Relaxed surfaces of Cr2WO6 (P42/mnm)

Miller indices refer to the conventional cell with roughly a = 4.6 Å, c = 8.9 Å. A slab's termination, or an adsorbate's site, needn't be the most stable one. Unless it was free, the lattice is the bulk crystal's, which may come from another functional.

A (001) slab (4 Cr, 12 O and 2 W atoms), relaxed in r2SCAN:
18
Lattice="4.5874 0 0 0 4.5874 0 0 0 22.0744" pbc="T T F"
O 3.632 0.956 7.437
O 0.956 3.632 7.437
Cr 2.294 2.294 7.579
W 0 0 8.698
O 1.372 1.372 8.854
O 3.216 3.216 8.854
O 3.704 0.883 10.223
O 0.883 3.704 10.223
Cr 2.294 2.294 10.367
Cr 0 0 11.708
O 1.41 1.41 11.851
O 3.177 3.177 11.851
O 3.665 0.922 13.221
O 0.922 3.665 13.221
W 2.294 2.294 13.376
Cr 0 0 14.495
O 1.338 1.338 14.637
O 3.249 3.249 14.637

A (001) slab with H2O added as an adsorbate (8 Cr, 2 H, 25 O and 4 W atoms), relaxed in r2SCAN with the first 18 atoms held:
39
Lattice="4.5874 4.5874 0 -4.5874 4.5874 0 0 0 22.0744" pbc="T T F"
O -0.956 0.956 6.187
O -3.632 3.632 6.187
O 0.956 3.632 6.187
O -0.956 5.543 6.187
Cr -2.294 2.294 6.329
Cr 2.294 2.294 6.329
W 0 0 7.448
W 0 4.587 7.448
O 1.372 1.372 7.604
O -1.372 3.216 7.604
O 3.216 3.216 7.604
O 1.372 5.959 7.604
O -0.883 0.883 8.973
O -3.704 3.704 8.973
O 0.883 3.704 8.973
O -0.883 5.471 8.973
Cr -2.294 2.294 9.117
Cr 2.294 2.294 9.117
Cr -4.586 4.586 10.454
Cr -0.006 4.594 10.477
O 1.404 1.409 10.606
O -1.409 3.179 10.595
O 3.178 3.183 10.606
O 1.408 5.997 10.595
O -0.92 0.92 11.958
O 0.921 3.666 11.999
O -0.932 5.52 11.981
O 0.918 8.255 11.962
W -2.295 2.294 12.125
W 2.263 2.325 12.093
Cr 4.583 4.591 13.233
Cr -0.04 4.627 13.325
O -1.344 3.238 13.377
O -3.235 5.919 13.416
O 1.349 5.93 13.377
O -1.333 7.821 13.418
H -1.933 5.456 14.635
H -0.871 6.518 14.637
O -0.986 5.571 14.873

A (001) slab with NH3 added as an adsorbate (8 Cr, 3 H, 1 N, 24 O and 4 W atoms), relaxed in r2SCAN with the first 18 atoms held:
40
Lattice="4.5874 4.5874 0 -4.5874 4.5874 0 0 0 22.0744" pbc="T T F"
O -0.956 0.956 6.187
O -3.632 3.632 6.187
O 0.956 3.632 6.187
O -0.956 5.543 6.187
Cr -2.294 2.294 6.329
Cr 2.294 2.294 6.329
W 0 0 7.448
W 0 4.587 7.448
O 1.372 1.372 7.604
O -1.372 3.216 7.604
O 3.216 3.216 7.604
O 1.372 5.959 7.604
O -0.883 0.883 8.973
O -3.704 3.704 8.973
O 0.883 3.704 8.973
O -0.883 5.471 8.973
Cr -2.294 2.294 9.117
Cr 2.294 2.294 9.117
Cr -4.579 4.59 10.451
Cr -0.009 4.593 10.477
O -1.415 3.183 10.597
O -3.175 5.993 10.605
O 1.403 6 10.598
O -1.4 7.765 10.604
O -0.921 0.924 11.938
O -3.663 3.67 11.974
O 0.921 3.667 11.973
O -0.934 5.519 12.001
W 2.277 2.331 12.103
W 2.291 6.881 12.122
Cr -0.011 0.021 13.221
Cr -0.023 4.607 13.32
O 1.332 1.356 13.42
O -1.324 3.21 13.385
O 3.237 3.263 13.403
O 1.367 5.915 13.385
H -1.898 5.636 14.685
N -0.946 5.439 15.023
H -0.522 6.323 15.276
H -1.002 4.836 15.834

A (001) slab (8 Cr, 24 O and 4 W atoms), relaxed in r2SCAN with the first 18 atoms held:
36
Lattice="4.5874 4.5874 0 -4.5874 4.5874 0 0 0 22.0744" pbc="T T F"
O -0.956 0.956 6.187
O -3.632 3.632 6.187
O 0.956 3.632 6.187
O -0.956 5.543 6.187
Cr -2.294 2.294 6.329
Cr 2.294 2.294 6.329
W 0 0 7.448
W 0 4.587 7.448
O 1.372 1.372 7.604
O -1.372 3.216 7.604
O 3.216 3.216 7.604
O 1.372 5.959 7.604
O -0.883 0.883 8.973
O -3.704 3.704 8.973
O 0.883 3.704 8.973
O -0.883 5.471 8.973
Cr -2.294 2.294 9.117
Cr 2.294 2.294 9.117
Cr 0.001 0.001 10.458
Cr 0 4.587 10.458
O -1.41 3.178 10.601
O -3.176 5.997 10.6
O 1.41 5.998 10.601
O -1.41 7.764 10.601
O -0.922 0.923 11.969
O -3.665 3.666 11.972
O 0.923 3.665 11.969
O -0.922 5.509 11.972
W -2.294 2.294 12.126
W -2.292 6.882 12.126
Cr 0 0.004 13.245
Cr 0.002 4.585 13.245
O 1.337 1.34 13.388
O -1.337 3.248 13.388
O 3.249 3.251 13.386
O 1.339 5.924 13.387

A (001) slab (8 Cr, 24 O and 4 W atoms), relaxed in HSE06+D4 with the first 18 atoms held:
36
Lattice="4.5874 4.5874 0 -4.5874 4.5874 0 0 0 22.0744" pbc="T T F"
O -0.956 0.956 6.187
O -3.632 3.632 6.187
O 0.956 3.632 6.187
O -0.956 5.543 6.187
Cr -2.294 2.294 6.329
Cr 2.294 2.294 6.329
W 0 0 7.448
W 0 4.587 7.448
O 1.372 1.372 7.604
O -1.372 3.216 7.604
O 3.216 3.216 7.604
O 1.372 5.959 7.604
O -0.883 0.883 8.973
O -3.704 3.704 8.973
O 0.883 3.704 8.973
O -0.883 5.471 8.973
Cr -2.294 2.294 9.117
Cr 2.294 2.294 9.117
Cr 0 0 10.448
Cr 0 4.587 10.448
O 1.415 1.415 10.597
O -1.415 3.173 10.597
O 3.173 3.173 10.597
O 1.415 6.002 10.597
O -0.924 0.924 11.961
O -3.663 3.663 11.961
O 0.924 3.663 11.961
O -0.924 5.512 11.961
W -2.294 2.294 12.106
W 2.294 2.294 12.106
Cr 0 0 13.225
Cr 0 4.587 13.225
O 1.342 1.342 13.361
O -1.342 3.245 13.361
O 3.245 3.245 13.361
O 1.342 5.93 13.361

A (001) slab with H2O added as an adsorbate (8 Cr, 2 H, 25 O and 4 W atoms), relaxed in HSE06+D4 with the first 18 atoms held:
39
Lattice="4.5874 4.5874 0 -4.5874 4.5874 0 0 0 22.0744" pbc="T T F"
O -0.956 0.956 6.187
O -3.632 3.632 6.187
O 0.956 3.632 6.187
O -0.956 5.543 6.187
Cr -2.294 2.294 6.329
Cr 2.294 2.294 6.329
W 0 0 7.448
W 0 4.587 7.448
O 1.372 1.372 7.604
O -1.372 3.216 7.604
O 3.216 3.216 7.604
O 1.372 5.959 7.604
O -0.883 0.883 8.973
O -3.704 3.704 8.973
O 0.883 3.704 8.973
O -0.883 5.471 8.973
Cr -2.294 2.294 9.117
Cr 2.294 2.294 9.117
Cr -4.587 4.587 10.444
Cr -0.008 4.595 10.464
O 1.409 1.415 10.602
O -1.413 3.176 10.588
O 3.172 3.178 10.602
O 1.411 6 10.588
O -0.922 0.922 11.944
O 0.926 3.661 11.987
O -0.937 5.525 11.965
O 0.919 8.255 11.952
W -2.296 2.296 12.1
W 2.261 2.326 12.074
Cr 4.581 4.593 13.211
O -1.347 3.232 13.342
Cr -0.042 4.629 13.299
O 1.356 5.933 13.341
O -3.231 5.918 13.388
O -1.333 7.817 13.39
H -1.94 5.466 14.576
H -0.881 6.525 14.578
O -0.996 5.581 14.821

A (001) slab with NH3 added as an adsorbate (8 Cr, 3 H, 1 N, 24 O and 4 W atoms), relaxed in HSE06+D4 with the first 18 atoms held:
40
Lattice="4.5874 4.5874 0 -4.5874 4.5874 0 0 0 22.0744" pbc="T T F"
O -0.956 0.956 6.187
O -3.632 3.632 6.187
O 0.956 3.632 6.187
O -0.956 5.543 6.187
Cr -2.294 2.294 6.329
Cr 2.294 2.294 6.329
W 0 0 7.448
W 0 4.587 7.448
O 1.372 1.372 7.604
O -1.372 3.216 7.604
O 3.216 3.216 7.604
O 1.372 5.959 7.604
O -0.883 0.883 8.973
O -3.704 3.704 8.973
O 0.883 3.704 8.973
O -0.883 5.471 8.973
Cr -2.294 2.294 9.117
Cr 2.294 2.294 9.117
Cr -4.578 4.592 10.441
Cr -0.01 4.593 10.464
O -1.418 3.179 10.591
O -3.169 5.999 10.601
O 1.407 6.003 10.592
O -1.405 7.761 10.6
O -0.92 0.928 11.926
O -3.66 3.67 11.963
O 0.927 3.661 11.961
O -0.938 5.522 11.986
W 2.28 2.333 12.083
W 2.289 6.883 12.097
Cr -0.007 0.027 13.198
Cr -0.023 4.606 13.295
O 1.341 1.359 13.4
O -1.328 3.205 13.352
O 3.24 3.262 13.371
O 1.372 5.919 13.352
H -1.908 5.63 14.624
N -0.958 5.443 14.975
H -0.544 6.333 15.213
H -1.014 4.852 15.793
